Relaxed structures from a DFT study of these cases:
- the reaction Zr(tfac)2* + Htfac(g) → Zr(tfac)3* + H* (on O) (tfac = trifluoroacetylacetonate) at a top Zr atom (originally bonded to 6 O) on bare monoclinic ZrO2(-111)
- a top Zr atom (originally bonded to 6 O) carrying 2 tfac (the surface has 2 H on its O atoms; tfac = trifluoroacetylacetonate) on bare monoclinic ZrO2(-111)
- a top Zr atom (originally bonded to 6 O) carrying 3 tfac (the surface has 3 H on its O atoms; tfac = trifluoroacetylacetonate) on bare monoclinic ZrO2(-111)

They can include metastable forms and reference structures, such as a clean host or a free molecule. Learned potentials proposed many of the starting structures, and made any amorphous part.

A slab (C15F9H15O78Zr36), relaxed in r2SCAN+rVV10 with the first 36 atoms held:
153
Lattice="11.9703 0 0 -4.9808 11.1149 0 0 0 27.5" pbc="T T F"
O 8.003 3.232 6
O 2.352 6.937 6
O -3.298 10.642 6
O 10.682 0.442 6.446
O 5.031 4.147 6.446
O -0.619 7.852 6.446
O 4.436 0.532 6.537
O -1.214 4.237 6.537
O 5.106 7.942 6.537
O 8.232 0.659 6.926
Zr 9.528 2.347 6.899
O 2.582 4.364 6.926
Zr 3.877 6.052 6.899
O -3.069 8.069 6.926
Zr -1.773 9.757 6.899
O 1.8 2.027 7.142
O 8.12 5.732 7.142
O 2.47 9.437 7.142
Zr 3.832 2.599 7.155
Zr -1.819 6.304 7.155
Zr 4.501 10.009 7.155
Zr 6.307 0.128 7.431
Zr 0.589 0.353 7.428
Zr 0.657 3.833 7.431
Zr 6.909 4.058 7.428
Zr 6.976 7.538 7.431
Zr 1.258 7.763 7.428
O 5.876 2.143 7.948
O 0.226 5.848 7.948
O 6.546 9.553 7.948
O -0.562 2.257 8.149
O 5.758 5.962 8.149
O 0.108 9.667 8.149
O 8.593 3.098 8.498
O 2.943 6.803 8.498
O -2.708 10.508 8.498
O 3.769 2.952 9.136
O -1.884 6.637 9.131
O 4.429 10.35 9.156
O 6.702 0.187 9.517
O 1.038 3.907 9.505
O 7.344 7.62 9.514
O 0.252 0.307 9.715
O 6.568 4.004 9.744
O 0.92 7.72 9.737
Zr 5.566 2.063 10.06
Zr -0.121 5.76 10.082
Zr 6.185 9.481 10.056
O 4.264 0.479 10.24
Zr -0.275 2.277 10.25
O -1.386 4.152 10.285
Zr 6.053 5.987 10.282
O 4.921 7.874 10.29
Zr 0.402 9.698 10.284
Zr 8.607 3.554 10.549
Zr 2.94 7.276 10.522
Zr -2.679 11.015 10.486
O 9.735 1.704 10.568
O 4.089 5.437 10.562
O -1.572 9.153 10.552
Zr -2.846 7.563 10.724
Zr 8.447 0.139 10.825
Zr 2.798 3.867 10.753
O 1.79 1.905 11.073
O 8.129 5.578 11.071
O 2.455 9.284 11.139
O 7.292 1.941 11.315
O 1.637 5.673 11.301
O -4.01 9.428 11.284
O 4.586 3.011 11.639
O -1.106 6.712 11.637
O 5.26 10.366 11.696
O -0.274 2.51 12.317
O 6.087 6.386 12.337
O 0.367 10.117 12.323
O -2.417 11.048 12.642
O 8.778 3.603 12.691
O 3.221 7.241 12.682
H -1.086 2.755 12.786
O -3.236 7.487 12.786
O 2.479 3.757 12.875
O 8.155 0.069 12.962
Zr 1.537 1.781 13.281
Zr 7.881 5.446 13.282
Zr 2.05 9.202 13.36
Zr -3.627 9.463 13.381
Zr 7.726 2.076 13.61
Zr 4.562 3.28 13.613
Zr 2.027 5.718 13.559
Zr -1.218 7.028 13.646
O 5.752 1.497 13.672
O -0.005 5.203 13.655
O 0.87 7.542 13.681
Zr 5.18 10.578 13.716
Zr 5.038 7.194 13.803
O 6.423 8.82 13.833
O 0.288 0.142 13.92
O 6.557 3.885 13.873
Zr -0.522 10.957 13.903
H -0.186 4.388 14.149
O 9.851 1.482 14.342
O 3.364 1.725 14.331
O 4.045 5.326 14.253
O 3.934 9.027 14.313
O -1.782 9.073 14.267
O -2.509 5.748 14.442
O 0.632 2.703 14.794
O 1.009 10.098 14.817
O 6.616 6.341 14.961
H 6.366 5.531 15.421
O 1.674 5.748 15.724
Zr -0.777 1.858 15.785
O 7.682 1.997 15.788
O 5.657 10.744 16.085
H 5.028 1.928 16.16
O -0.976 3.972 16.317
H 1.398 8.542 16.343
H 5.607 3.56 16.515
C 0.941 6.47 16.461
H 4.455 8.6 16.474
F -1.383 11.056 16.643
F 8.402 4.526 16.723
C -1.25 5.14 16.676
C 6.207 9.774 16.712
C -0.431 6.268 16.763
O 0.91 1.014 16.898
C 7.043 2.056 16.871
C 5.618 2.52 16.861
C 1.56 7.706 17.039
H 5.93 7.672 16.955
C 5.367 8.599 17.068
C 7.549 9.791 17.126
H 2.631 7.55 17.152
C -3.691 10.963 17.188
C 9.316 5.309 17.303
F 8.853 6.568 17.286
H -0.887 7.102 17.282
O 9.944 1.806 17.531
H 7.975 8.882 17.522
C -2.239 10.887 17.689
H 5.152 2.477 17.842
H 1.116 7.984 17.994
C 7.634 1.734 18.116
H 5.093 8.699 18.124
F -1.935 9.713 18.249
C 8.994 1.611 18.335
F 3.006 0.738 18.567
F 9.387 4.93 18.6
H 6.985 1.651 18.974
F 10.147 0.034 19.64
C 9.487 1.211 19.731
F 10.348 2.113 20.214
F 8.507 1.052 20.628

A slab (C15F9H15O78Zr36), relaxed in r2SCAN+rVV10 with the first 36 atoms held:
153
Lattice="11.9703 0 0 -4.9808 11.1149 0 0 0 27.5" pbc="T T F"
O 8.003 3.232 6
O 2.352 6.937 6
O -3.298 10.642 6
O 10.682 0.442 6.446
O 5.031 4.147 6.446
O -0.619 7.852 6.446
O 4.436 0.532 6.537
O -1.214 4.237 6.537
O 5.106 7.942 6.537
O 8.232 0.659 6.926
Zr 9.528 2.347 6.899
O 2.582 4.364 6.926
Zr 3.877 6.052 6.899
O -3.069 8.069 6.926
Zr -1.773 9.757 6.899
O 1.8 2.027 7.142
O 8.12 5.732 7.142
O 2.47 9.437 7.142
Zr 3.832 2.599 7.155
Zr -1.819 6.304 7.155
Zr 4.501 10.009 7.155
Zr 6.307 0.128 7.431
Zr 0.589 0.353 7.428
Zr 0.657 3.833 7.431
Zr 6.909 4.058 7.428
Zr 6.976 7.538 7.431
Zr 1.258 7.763 7.428
O 5.876 2.143 7.948
O 0.226 5.848 7.948
O 6.546 9.553 7.948
O -0.562 2.257 8.149
O 5.758 5.962 8.149
O 0.108 9.667 8.149
O 8.593 3.098 8.498
O 2.943 6.803 8.498
O -2.708 10.508 8.498
O 3.767 2.988 9.127
O -1.87 6.676 9.136
O 4.448 10.368 9.14
O 6.694 0.207 9.504
O 1.04 3.916 9.51
O 7.373 7.625 9.515
O 0.261 0.312 9.722
O 0.917 7.727 9.737
O 6.559 4.011 9.754
Zr 5.552 2.069 10.05
Zr 6.205 9.472 10.042
O 4.234 0.478 10.138
Zr -0.113 5.776 10.073
O -1.392 4.16 10.239
O 4.922 7.879 10.188
Zr -0.293 2.292 10.253
Zr 6.059 5.999 10.295
Zr 0.398 9.708 10.285
Zr 2.962 7.316 10.522
Zr -2.673 11.028 10.484
O 9.738 1.715 10.571
Zr 8.603 3.581 10.566
O 4.113 5.435 10.641
Zr 2.792 3.874 10.744
O -1.552 9.155 10.654
Zr 8.44 0.156 10.769
Zr -2.839 7.529 10.763
O 1.74 1.924 11.109
O 8.132 5.59 11.085
O 2.466 9.314 11.079
O 7.275 1.961 11.298
O 1.659 5.702 11.301
O -3.997 9.416 11.304
O 4.47 2.876 11.633
O -1.119 6.619 11.651
O 5.271 10.356 11.664
O -0.31 2.621 12.344
O 6.163 6.599 12.289
O 0.474 10.385 12.264
O 2.573 0.023 12.628
H -1.145 2.963 12.711
O 8.906 3.552 12.692
O 3.328 7.362 12.662
O 8.176 0.106 12.866
O 2.426 3.808 12.881
O -3.149 7.502 12.882
O 0.857 7.694 13.241
Zr 1.498 1.84 13.273
O 6.484 3.934 13.336
Zr 7.826 5.511 13.35
Zr 2.148 9.294 13.318
Zr -3.58 9.521 13.363
Zr 7.707 2.125 13.509
Zr 2.119 5.856 13.454
Zr 4.522 3.342 13.579
Zr -1.098 7.173 13.637
Zr 5.252 10.609 13.651
O 0.298 0.224 13.863
O 5.759 1.615 13.928
Zr 5.202 7.212 13.899
O 6.507 8.935 13.919
Zr -0.474 11.031 13.875
O 0.231 5.364 14.071
O 4.071 5.321 14.162
O -1.691 9.182 14.196
O 4.025 9.132 14.345
O 3.28 1.773 14.36
O -2.269 5.541 14.361
O 9.481 1.247 14.587
O 6.716 6.296 14.799
O 1.035 10.084 14.77
O 0.431 2.911 14.932
H 9.841 1.695 15.368
O 7.885 3.111 15.532
Zr -0.874 4.595 15.511
O 2.215 6.806 15.492
H 0.307 2.21 15.581
O -0.651 7.026 15.869
H 6.657 0.98 16.4
H 5.402 2.191 16.546
C 2.232 7.422 16.583
O 10.573 2.703 16.675
C 7.385 2.982 16.686
H 3.983 8.584 16.7
C -0.21 7.825 16.759
C 6.381 1.892 16.934
O 9.558 5.104 16.977
H 4.247 6.864 17.023
F -1.099 10.04 16.999
F -2.504 8.391 17.087
C 3.57 7.702 17.204
C 1.077 7.953 17.219
O 0.358 4.782 17.27
C -1.265 8.756 17.398
F 11.002 0.07 17.451
C 7.706 3.821 17.779
C 8.692 4.79 17.831
C 10.871 2.375 17.863
F 9.058 0.843 18.001
H 6.275 1.684 17.998
H 1.241 8.613 18.06
C 10.371 0.973 18.232
H 3.507 7.912 18.27
C 0.371 4.264 18.424
H 7.137 3.666 18.684
F -1.155 8.765 18.741
C -0.335 3.088 18.768
H 2.225 5.081 19.046
F 7.981 6.719 19.023
C 8.763 5.633 19.121
F -1.953 6.056 19.35
C 1.219 4.946 19.447
F 10.602 0.645 19.506
H 0.807 5.944 19.615
H -0.21 2.686 19.761
F 8.368 4.952 20.214
H 1.261 4.406 20.39

A slab (C15F9H15O78Zr36), relaxed in r2SCAN+rVV10 with the first 36 atoms held:
153
Lattice="11.9703 0 0 -4.9808 11.1149 0 0 0 27.5" pbc="T T F"
O 8.003 3.232 6
O 2.352 6.937 6
O -3.298 10.642 6
O 10.682 0.442 6.446
O 5.031 4.147 6.446
O -0.619 7.852 6.446
O 4.436 0.532 6.537
O -1.214 4.237 6.537
O 5.106 7.942 6.537
O 8.232 0.659 6.926
Zr 9.528 2.347 6.899
O 2.582 4.364 6.926
Zr 3.877 6.052 6.899
O -3.069 8.069 6.926
Zr -1.773 9.757 6.899
O 1.8 2.027 7.142
O 8.12 5.732 7.142
O 2.47 9.437 7.142
Zr 3.832 2.599 7.155
Zr -1.819 6.304 7.155
Zr 4.501 10.009 7.155
Zr 6.307 0.128 7.431
Zr 0.589 0.353 7.428
Zr 0.657 3.833 7.431
Zr 6.909 4.058 7.428
Zr 6.976 7.538 7.431
Zr 1.258 7.763 7.428
O 5.876 2.143 7.948
O 0.226 5.848 7.948
O 6.546 9.553 7.948
O -0.562 2.257 8.149
O 5.758 5.962 8.149
O 0.108 9.667 8.149
O 8.593 3.098 8.498
O 2.943 6.803 8.498
O -2.708 10.508 8.498
O 3.767 2.988 9.127
O -1.87 6.676 9.136
O 4.448 10.368 9.14
O 6.694 0.207 9.504
O 1.04 3.916 9.51
O 7.373 7.625 9.514
O 0.261 0.312 9.722
O 0.918 7.727 9.737
O 6.559 4.011 9.754
Zr 6.205 9.472 10.042
O 4.234 0.478 10.138
Zr 5.552 2.069 10.05
Zr -0.113 5.776 10.073
O -1.392 4.16 10.238
O 4.921 7.88 10.188
Zr -0.293 2.292 10.253
Zr 6.059 5.999 10.295
Zr 0.398 9.708 10.285
Zr 2.962 7.316 10.522
Zr -2.673 11.028 10.484
O 9.738 1.716 10.572
Zr 8.603 3.581 10.567
O 4.113 5.435 10.641
Zr 2.792 3.874 10.744
O -1.552 9.155 10.654
Zr 8.44 0.157 10.769
Zr -2.839 7.53 10.762
O 1.74 1.924 11.11
O 8.132 5.59 11.085
O 2.466 9.315 11.08
O 7.275 1.961 11.297
O 1.659 5.702 11.3
O -3.996 9.416 11.305
O 4.471 2.877 11.633
O -1.119 6.618 11.65
O 5.27 10.357 11.664
O -0.309 2.622 12.344
O 6.162 6.599 12.289
O 0.475 10.386 12.264
O 2.574 0.022 12.629
H -1.144 2.963 12.712
O 8.905 3.552 12.691
O 3.328 7.362 12.661
O 8.176 0.106 12.866
O 2.426 3.808 12.88
O -3.148 7.503 12.883
O 0.856 7.694 13.238
Zr 1.498 1.84 13.274
O 6.485 3.934 13.339
Zr 2.147 9.294 13.317
Zr 7.825 5.512 13.35
Zr -3.58 9.521 13.363
Zr 7.708 2.125 13.509
Zr 2.118 5.856 13.453
Zr 4.522 3.342 13.579
Zr -1.098 7.173 13.637
Zr 5.252 10.61 13.651
O 0.3 0.223 13.862
O 5.76 1.615 13.928
Zr 5.2 7.212 13.899
O 6.507 8.935 13.918
Zr -0.474 11.031 13.874
O 0.23 5.364 14.068
O 4.069 5.321 14.163
O -1.69 9.182 14.197
O 4.025 9.133 14.345
O 3.28 1.773 14.361
O -2.27 5.54 14.361
O 9.483 1.248 14.586
O 6.714 6.297 14.799
O 1.034 10.084 14.77
O 0.434 2.913 14.931
H 9.843 1.697 15.367
O 7.89 3.109 15.534
Zr -0.873 4.598 15.512
O 2.215 6.813 15.49
H 0.312 2.214 15.584
O -0.65 7.014 15.87
H 6.668 0.973 16.398
H 5.411 2.182 16.545
C 2.23 7.426 16.583
O 10.574 2.705 16.672
C 7.392 2.976 16.688
H 3.959 8.618 16.723
C -0.215 7.814 16.762
C 6.39 1.883 16.934
O 9.562 5.104 16.985
H 4.257 6.895 17.001
F -1.094 10.028 17.019
F -2.51 8.387 17.062
C 3.564 7.715 17.204
C 1.071 7.948 17.221
O 0.367 4.779 17.268
F 11.02 0.061 17.43
C -1.274 8.74 17.398
C 7.714 3.812 17.784
C 8.698 4.783 17.839
C 10.889 2.365 17.852
F 9.075 0.833 17.982
H 6.284 1.673 17.997
H 1.232 8.609 18.063
C 10.389 0.962 18.215
H 3.501 7.896 18.277
C 0.401 4.245 18.413
H 7.145 3.654 18.688
F -1.186 8.729 18.743
C -0.3 3.064 18.752
H 2.253 5.091 19.003
F 8.032 6.733 19.021
C 8.773 5.619 19.132
C 1.265 4.914 19.431
F -1.932 5.999 19.383
F 10.617 0.627 19.488
H 0.832 5.893 19.649
H -0.158 2.648 19.737
F 8.336 4.954 20.217
H 1.351 4.343 20.352

A slab (C15F9H15O78Zr36), relaxed in r2SCAN+rVV10 with the first 36 atoms held:
153
Lattice="11.9703 0 0 -4.9808 11.1149 0 0 0 27.5" pbc="T T F"
O 8.003 3.232 6
O 2.352 6.937 6
O -3.298 10.642 6
O 10.682 0.442 6.446
O 5.031 4.147 6.446
O -0.619 7.852 6.446
O 4.436 0.532 6.537
O -1.214 4.237 6.537
O 5.106 7.942 6.537
O 8.232 0.659 6.926
Zr 9.528 2.347 6.899
O 2.582 4.364 6.926
Zr 3.877 6.052 6.899
O -3.069 8.069 6.926
Zr -1.773 9.757 6.899
O 1.8 2.027 7.142
O 8.12 5.732 7.142
O 2.47 9.437 7.142
Zr 3.832 2.599 7.155
Zr -1.819 6.304 7.155
Zr 4.501 10.009 7.155
Zr 6.307 0.128 7.431
Zr 0.589 0.353 7.428
Zr 0.657 3.833 7.431
Zr 6.909 4.058 7.428
Zr 6.976 7.538 7.431
Zr 1.258 7.763 7.428
O 5.876 2.143 7.948
O 0.226 5.848 7.948
O 6.546 9.553 7.948
O -0.562 2.257 8.149
O 5.758 5.962 8.149
O 0.108 9.667 8.149
O 8.593 3.098 8.498
O 2.943 6.803 8.498
O -2.708 10.508 8.498
O 3.764 2.94 9.131
O -1.874 6.645 9.135
O 4.437 10.362 9.149
O 6.698 0.203 9.517
O 1.039 3.914 9.507
O 7.358 7.624 9.52
O 0.254 0.312 9.716
O 6.558 4.003 9.744
O 0.912 7.723 9.744
Zr 6.198 9.487 10.05
Zr 5.571 2.06 10.056
Zr -0.127 5.767 10.063
O 4.256 0.475 10.23
O -1.393 4.154 10.242
O 4.929 7.875 10.232
Zr -0.279 2.282 10.264
Zr 6.043 5.988 10.294
Zr 0.396 9.713 10.321
Zr 8.609 3.558 10.544
Zr 2.957 7.317 10.498
Zr -2.677 11.023 10.503
O 9.749 1.708 10.593
O 4.08 5.431 10.57
O -1.572 9.143 10.586
Zr 2.801 3.844 10.729
Zr -2.847 7.561 10.73
Zr 8.446 0.14 10.809
O 1.764 1.899 11.1
O 8.122 5.573 11.056
O 2.45 9.311 11.101
O 7.293 1.954 11.313
O 1.639 5.689 11.293
O -4.004 9.445 11.291
O 4.553 2.969 11.624
O -1.1 6.628 11.675
O 5.254 10.347 11.68
O -0.247 2.675 12.334
O 6.063 6.399 12.348
O 0.353 10.148 12.349
O 3.307 7.296 12.61
O 8.85 3.599 12.684
O -2.421 11.082 12.694
H -1.063 2.974 12.767
O 2.463 3.787 12.845
O -3.249 7.483 12.764
O 8.147 0.076 12.923
Zr 1.499 1.816 13.342
Zr 7.906 5.448 13.251
Zr 2.076 5.776 13.371
Zr 2.045 9.26 13.354
Zr -3.603 9.469 13.375
Zr 7.736 2.086 13.567
Zr 4.557 3.315 13.587
O 6.534 3.903 13.645
O 0.921 7.561 13.599
Zr -1.184 7.041 13.665
Zr 5.193 10.548 13.698
O 5.74 1.532 13.774
O 6.453 8.819 13.837
O 0.258 0.166 13.905
Zr 5.062 7.219 13.854
Zr -0.543 10.998 14.026
O 0.218 5.347 14.2
O -1.751 8.995 14.192
O 3.334 1.837 14.307
O 3.928 5.408 14.305
O 3.952 9.031 14.304
O 9.782 1.384 14.376
H 0.014 4.447 14.52
O -2.496 5.784 14.456
O 1.066 10.121 14.821
O 0.55 2.704 14.91
O 6.693 6.254 14.9
H 7.253 6.743 15.51
O 7.784 2.5 15.688
Zr 11.095 1.791 15.83
O 5.651 10.684 16.145
O -1.501 10.97 16.053
O -1.659 3.724 16.222
H 5.467 4.342 16.229
H 5.356 2.551 16.354
C 7.329 3.379 16.479
F 5.083 7.836 16.506
C 5.853 3.445 16.732
F 7.162 8.478 16.704
C 9.514 4.485 16.829
H 5.947 0.157 16.921
F -0.658 6.064 16.865
O 0.825 0.941 17.008
C 8.157 4.341 17.076
C 3.82 0.215 17.205
C 5.938 8.599 17.24
C 5.517 10.069 17.256
F -2.614 6.809 17.413
C -1.805 5.734 17.457
H 7.68 5.105 17.675
C 0.229 11.007 17.682
O 9.98 1.701 17.768
H 5.627 3.562 17.794
H 0.305 9.921 17.787
C 1.659 1.323 17.878
C 2.974 0.946 18.081
F 0.356 3.257 18.234
C 5.056 10.571 18.448
F 5.976 8.044 18.454
H 5.44 0.363 18.636
C 9.684 0.819 18.607
F -1.538 5.497 18.76
C 1.085 2.333 18.888
H 3.436 1.319 18.983
H 4.929 9.898 19.281
H 8.099 1.88 19.519
F 2.004 2.986 19.609
C 8.945 1.264 19.829
F 0.258 1.72 19.766
H 8.603 0.434 20.443
H 9.604 1.907 20.417

A slab (C15F9H15O78Zr36), relaxed in r2SCAN+rVV10 with the first 36 atoms held:
153
Lattice="11.9703 0 0 -4.9808 11.1149 0 0 0 27.5" pbc="T T F"
O 8.003 3.232 6
O 2.352 6.937 6
O -3.298 10.642 6
O 10.682 0.442 6.446
O 5.031 4.147 6.446
O -0.619 7.852 6.446
O 4.436 0.532 6.537
O -1.214 4.237 6.537
O 5.106 7.942 6.537
O 8.232 0.659 6.926
Zr 9.528 2.347 6.899
O 2.582 4.364 6.926
Zr 3.877 6.052 6.899
O -3.069 8.069 6.926
Zr -1.773 9.757 6.899
O 1.8 2.027 7.142
O 8.12 5.732 7.142
O 2.47 9.437 7.142
Zr 3.832 2.599 7.155
Zr -1.819 6.304 7.155
Zr 4.501 10.009 7.155
Zr 6.307 0.128 7.431
Zr 0.589 0.353 7.428
Zr 0.657 3.833 7.431
Zr 6.909 4.058 7.428
Zr 6.976 7.538 7.431
Zr 1.258 7.763 7.428
O 5.876 2.143 7.948
O 0.226 5.848 7.948
O 6.546 9.553 7.948
O -0.562 2.257 8.149
O 5.758 5.962 8.149
O 0.108 9.667 8.149
O 8.593 3.098 8.498
O 2.943 6.803 8.498
O -2.708 10.508 8.498
O 3.764 2.94 9.131
O -1.874 6.645 9.135
O 4.437 10.362 9.149
O 6.698 0.203 9.517
O 1.039 3.914 9.507
O 7.358 7.624 9.521
O 0.254 0.312 9.716
O 6.558 4.003 9.744
O 0.912 7.722 9.744
Zr 5.571 2.06 10.056
Zr -0.127 5.767 10.063
Zr 6.198 9.487 10.05
O 4.256 0.475 10.23
O -1.392 4.154 10.243
O 4.929 7.875 10.232
Zr -0.279 2.282 10.264
Zr 6.044 5.988 10.294
Zr 0.396 9.713 10.32
Zr 8.609 3.558 10.544
Zr 2.957 7.317 10.497
Zr -2.677 11.023 10.503
O 9.749 1.708 10.593
O 4.08 5.431 10.571
O -1.572 9.143 10.586
Zr 2.801 3.844 10.729
Zr -2.847 7.561 10.73
Zr 8.446 0.14 10.809
O 1.764 1.899 11.099
O 8.122 5.572 11.057
O 2.451 9.31 11.101
O 7.293 1.954 11.313
O 1.639 5.689 11.294
O -4.004 9.445 11.292
O 4.553 2.969 11.624
O -1.101 6.628 11.675
O 5.255 10.348 11.681
O -0.247 2.673 12.334
O 6.063 6.399 12.348
O 0.353 10.147 12.349
O 3.306 7.297 12.611
O 8.85 3.598 12.684
O -2.422 11.082 12.693
H -1.063 2.973 12.767
O 2.463 3.787 12.846
O -3.249 7.484 12.764
O 8.148 0.075 12.922
Zr 1.5 1.817 13.341
Zr 7.906 5.448 13.252
Zr 2.076 5.776 13.371
Zr 2.047 9.259 13.352
Zr -3.602 9.47 13.376
Zr 7.736 2.085 13.567
Zr 4.557 3.314 13.587
O 6.534 3.903 13.645
O 0.921 7.561 13.598
Zr -1.184 7.041 13.665
Zr 5.193 10.548 13.698
O 5.74 1.532 13.772
O 6.454 8.819 13.838
O 0.259 0.167 13.911
Zr 5.063 7.219 13.854
Zr -0.542 10.998 14.025
O 0.219 5.348 14.202
O -1.751 8.996 14.193
O 3.335 1.836 14.307
O 3.929 5.409 14.305
O 3.952 9.032 14.306
O 9.781 1.381 14.379
H 0.015 4.448 14.521
O -2.495 5.784 14.456
O 1.069 10.121 14.819
O 0.552 2.706 14.908
O 6.693 6.253 14.9
H 7.254 6.745 15.508
O 7.783 2.497 15.688
Zr 11.101 1.788 15.829
O 5.658 10.682 16.15
O -1.488 10.968 16.058
O -1.663 3.719 16.216
H 5.463 4.327 16.223
H 5.358 2.537 16.367
C 7.329 3.373 16.481
F 5.088 7.841 16.508
C 5.852 3.436 16.736
F 7.17 8.474 16.706
C 9.513 4.48 16.827
F -0.649 6.046 16.877
H 0.962 11.11 16.884
O 0.835 0.945 17.008
C 8.157 4.336 17.078
C 3.833 0.224 17.206
C 5.947 8.597 17.244
C 5.533 10.07 17.263
F -2.605 6.807 17.402
C -1.804 5.727 17.457
H 7.681 5.099 17.68
C 0.237 11.011 17.694
O 10 1.703 17.773
H 5.625 3.566 17.796
C 1.672 1.339 17.871
H 0.248 9.953 17.973
C 2.987 0.965 18.074
F 0.368 3.276 18.211
F 5.984 8.04 18.456
C 5.087 10.575 18.46
H 5.5 0.489 18.563
C 9.718 0.823 18.62
F -1.553 5.492 18.764
C 1.102 2.36 18.872
H 3.452 1.349 18.97
H 4.968 9.904 19.295
H 8.119 1.848 19.545
F 2.023 3.023 19.58
C 8.995 1.273 19.85
F 0.281 1.756 19.761
H 9.643 1.956 20.402
H 8.697 0.448 20.492

A slab (C15F9H15O78Zr36), relaxed in r2SCAN+rVV10 with the first 36 atoms held:
153
Lattice="11.9703 0 0 -4.9808 11.1149 0 0 0 27.5" pbc="T T F"
O 8.003 3.232 6
O 2.352 6.937 6
O -3.298 10.642 6
O 10.682 0.442 6.446
O 5.031 4.147 6.446
O -0.619 7.852 6.446
O 4.436 0.532 6.537
O -1.214 4.237 6.537
O 5.106 7.942 6.537
O 8.232 0.659 6.926
Zr 9.528 2.347 6.899
O 2.582 4.364 6.926
Zr 3.877 6.052 6.899
O -3.069 8.069 6.926
Zr -1.773 9.757 6.899
O 1.8 2.027 7.142
O 8.12 5.732 7.142
O 2.47 9.437 7.142
Zr 3.832 2.599 7.155
Zr -1.819 6.304 7.155
Zr 4.501 10.009 7.155
Zr 6.307 0.128 7.431
Zr 0.589 0.353 7.428
Zr 0.657 3.833 7.431
Zr 6.909 4.058 7.428
Zr 6.976 7.538 7.431
Zr 1.258 7.763 7.428
O 5.876 2.143 7.948
O 0.226 5.848 7.948
O 6.546 9.553 7.948
O -0.562 2.257 8.149
O 5.758 5.962 8.149
O 0.108 9.667 8.149
O 8.593 3.098 8.498
O 2.943 6.803 8.498
O -2.708 10.508 8.498
O 3.778 2.959 9.126
O -1.888 6.646 9.133
O 4.433 10.365 9.149
O 6.708 0.213 9.524
O 1.036 3.915 9.503
O 7.352 7.614 9.515
O 0.244 0.313 9.722
O 6.566 3.999 9.748
O 0.912 7.719 9.726
Zr 5.58 2.059 10.06
Zr -0.122 5.779 10.059
Zr 6.172 9.493 10.074
O 4.255 0.475 10.177
O 4.913 7.87 10.224
Zr -0.284 2.293 10.257
O -1.387 4.166 10.253
Zr 6.046 5.992 10.288
Zr 0.402 9.711 10.279
Zr 8.618 3.564 10.549
Zr 2.95 7.31 10.51
Zr -2.675 11.012 10.478
O 9.756 1.723 10.594
O 4.095 5.423 10.603
O -1.566 9.148 10.565
Zr 2.805 3.851 10.723
Zr -2.853 7.561 10.739
Zr 8.461 0.125 10.842
O 1.743 1.908 11.066
O 8.112 5.573 11.075
O 2.445 9.291 11.094
O 7.329 1.984 11.343
O 1.637 5.684 11.288
O -3.997 9.402 11.276
O 4.502 2.884 11.624
O -1.087 6.72 11.634
O 5.233 10.347 11.697
O 6.091 6.506 12.316
O 0.419 10.221 12.294
O -0.345 2.639 12.415
O 3.219 7.302 12.639
O -2.376 11.072 12.601
H 10.843 2.076 12.73
O 2.446 3.739 12.833
O 8.953 3.728 12.76
O -3.226 7.445 12.83
O 8.104 0.037 12.92
Zr 1.533 1.743 13.241
Zr 7.831 5.466 13.262
O 6.462 3.935 13.365
Zr 1.988 5.725 13.41
Zr 2.074 9.251 13.385
Zr -3.652 9.471 13.357
O 0.264 0.148 13.602
Zr 7.724 2.094 13.584
Zr 4.518 3.304 13.58
Zr -1.158 7.05 13.628
O 0.006 5.149 13.671
O 0.894 7.524 13.713
Zr 5.027 7.278 13.801
O 6.417 8.856 13.841
Zr 5.168 10.701 13.803
O 5.73 1.575 13.87
O 9.858 1.685 13.86
Zr -0.532 10.98 13.876
O -1.744 9.096 14.137
O 3.957 5.366 14.187
O 3.287 1.728 14.341
O 3.926 9.041 14.342
Zr -1.281 3.703 14.417
O -2.375 5.598 14.403
O 0.545 2.701 14.81
O 0.927 10.034 14.804
O 6.622 6.301 14.905
O 7.895 0.806 15.389
O 8.092 3.485 15.363
H 7.09 6.772 15.601
H 0.97 2.824 15.702
O 5.616 10.857 15.876
F -3.721 9.646 16.031
F -0.914 7.515 16.121
O -0.41 4.872 16.253
O 10.387 2.601 16.428
H 4.517 4.924 16.508
C 1.908 5.445 16.462
C 0.532 5.656 16.496
C 7.631 0.913 16.607
C 7.784 3.337 16.598
H 2.533 6.313 16.637
C 2.52 4.177 16.797
C 6.453 11.006 16.812
O 1.91 3.105 16.914
F 8.735 5.489 17.018
C 0.046 7.035 16.97
F 6.602 8.634 17.023
C 7.324 9.766 17.049
H 4.41 3.218 17.062
C 3.981 4.219 17.141
F 0.989 7.968 17.065
H 3.43 10.132 17.115
H 1.686 10.25 17.121
C 7.427 2.173 17.232
C 2.6 10.775 17.411
C -0.97 2.257 17.461
C 7.859 4.598 17.48
C -0.345 0.979 17.624
F 6.661 5.215 17.558
H 4.101 4.551 18.176
F -0.545 6.919 18.167
F -3.944 9.778 18.179
H 7.203 2.202 18.288
H -1.263 4.166 18.4
H 0.331 0.872 18.459
H 2.607 10.958 18.483
C -0.86 3.188 18.634
F 8.206 4.299 18.746
H 0.189 3.277 18.922
H 10.574 2.759 19.485
